Relaxed surfaces of NaYTe2 (R-3m)

Miller indices refer to the conventional cell with roughly a = 4.4 Å, c = 22.3 Å. A slab's termination, or an adsorbate's site, needn't be the most stable one. Unless it was free, the lattice is the bulk crystal's, which may come from another functional.

A (10-14) slab (5 Na, 10 Te and 5 Y atoms), relaxed in r2SCAN+rVV10:
20
Lattice="4.4006 0 0 0 9.0001 0 0 0 28.0031" pbc="T T F"
Te 0 4.928 7.5
Te 0 0.124 7.743
Na 2.2 2.585 7.702
Y 2.2 6.95 7.947
Na 0 4.685 10.741
Y 0 0.23 10.845
Te 2.2 2.368 10.91
Te 2.2 7.039 10.907
Te 0 0.192 13.943
Y 2.2 2.348 14.002
Na 2.2 6.848 14.002
Te 0 4.504 14.06
Te 2.2 2.328 17.093
Te 2.2 6.658 17.096
Y 0 4.466 17.158
Na 0 0.012 17.262
Y 2.2 6.747 20.056
Na 2.2 2.112 20.301
Te 0 4.572 20.26
Te 0 8.769 20.503

A (10-17) slab (12 Na, 24 Te and 12 Y atoms), relaxed in r2SCAN+rVV10:
48
Lattice="8.8012 0 0 -2.2003 11.5869 0 0 0 29.9596" pbc="T T F"
Na 6.598 11.149 7.874
Te 0.019 9.185 8.338
Te 4.382 9.182 8.34
Y 2.196 7.186 9.14
Y 6.605 7.195 9.158
Te 0.002 5.111 9.253
Te 4.399 5.131 9.256
Na 2.235 3.057 10.149
Na 6.567 3.06 10.158
Te 0 0.74 10.715
Te 4.401 0.719 10.727
Y 0.022 10.226 11.253
Y 4.378 10.223 11.251
Te 2.199 8.121 11.947
Te 6.602 8.144 11.958
Na -0.008 5.811 12.454
Na 4.409 5.816 12.458
Te 2.198 3.632 13.251
Te 6.603 3.632 13.257
Y -0.003 1.527 13.744
Y 4.403 1.514 13.716
Te -0.006 11.022 14.247
Te 4.407 11.019 14.249
Na 2.197 8.776 14.977
Na 6.604 8.773 14.983
Te 0.006 6.527 15.712
Te 4.394 6.53 15.711
Y 2.203 4.434 16.215
Y 6.598 4.447 16.244
Te 0.002 2.33 16.708
Te 4.398 2.329 16.703
Na 6.593 0.146 17.502
Na 2.208 0.151 17.505
Te 2.199 9.404 18.002
Te 6.602 9.428 18.012
Y -0.022 7.323 18.706
Y 4.423 7.325 18.708
Te 2.2 5.222 19.245
Te 6.601 5.243 19.233
Na -0.034 2.904 19.81
Na 4.434 2.902 19.802
Te 6.602 0.831 20.703
Te 2.199 0.851 20.706
Y 2.196 10.354 20.801
Y 6.605 10.363 20.82
Te -0.019 8.364 21.621
Te 4.419 8.367 21.62
Na 2.203 6.4 22.086

A (0001) slab (4 Na, 8 Te and 4 Y atoms), relaxed in r2SCAN+rVV10:
16
Lattice="4.4006 0 0 0 7.622 0 0 0 30.1569" pbc="T T F"
Na 0 0.029 8.154
Te 0 2.595 9.603
Te 2.2 6.301 9.605
Y 2.2 1.299 11.335
Y 0 5.057 11.389
Te 0 0 13.094
Te 2.2 3.813 13.131
Na 0 2.511 15.09
Na 2.2 6.382 15.066
Te 0 5.08 17.026
Te 2.2 1.27 17.063
Y 2.2 3.835 18.768
Y 0 7.594 18.822
Te 0 2.591 20.552
Te 2.2 6.298 20.554
Na 2.2 1.242 22.003

A (1 0 -1 10) slab (7 Na, 14 Te and 7 Y atoms), relaxed in r2SCAN+rVV10:
28
Lattice="4.4006 0 0 0 14.7159 0 0 0 28.5812" pbc="T T F"
Te 0 2.576 7.698
Y 2.2 0.767 8.769
Na 0 7.907 8.795
Te 0 13.412 9.244
Te 2.2 6.013 9.478
Y 0 4.003 10.331
Na 2.2 11.649 10.533
Te 2.2 2.124 11.43
Te 0 9.391 11.447
Y 2.2 7.325 12.299
Na 0 14.658 12.275
Te 0 5.387 13.166
Te 2.2 12.645 13.502
Na 2.2 3.29 14.291
Y 0 10.648 14.291
Te 2.2 8.651 15.08
Te 0 1.192 15.416
Na 0 6.638 16.306
Y 2.2 13.97 16.282
Te 0 11.905 17.134
Te 2.2 4.456 17.151
Na 2.2 9.647 18.048
Y 0 2.576 18.25
Te 2.2 0.567 19.103
Te 0 7.884 19.337
Y 2.2 5.813 19.812
Na 0 13.388 19.786
Te 0 4.004 20.884

A (10-14) slab (7 Na, 14 Te and 7 Y atoms), relaxed in r2SCAN+rVV10 with the first 6 atoms held:
28
Lattice="4.4006 0 0 0 9.0001 0 0 0 34.2941" pbc="T T F"
Te 0 4.51 14.062
Na 0 0 17.147
Te 2.2 2.339 17.087
Y 0 4.5 17.147
Te 2.2 6.662 17.208
Te 0 4.49 20.232
Te 0 4.912 7.514
Te 0 0.106 7.75
Na 2.2 2.572 7.711
Y 2.2 6.93 7.966
Na 0 4.684 10.744
Y 0 0.227 10.843
Te 2.2 2.365 10.913
Te 2.2 7.036 10.927
Te 0 0.195 13.937
Y 2.2 2.355 14.006
Na 2.2 6.853 14.068
Na 2.2 2.147 20.226
Y 2.2 6.645 20.288
Te 0 8.805 20.357
Te 2.2 1.964 23.367
Te 2.2 6.635 23.381
Y 0 8.773 23.451
Na 0 4.316 23.551
Y 2.2 2.07 26.328
Te 0 8.894 26.545
Na 2.2 6.428 26.583
Te 0 4.089 26.78
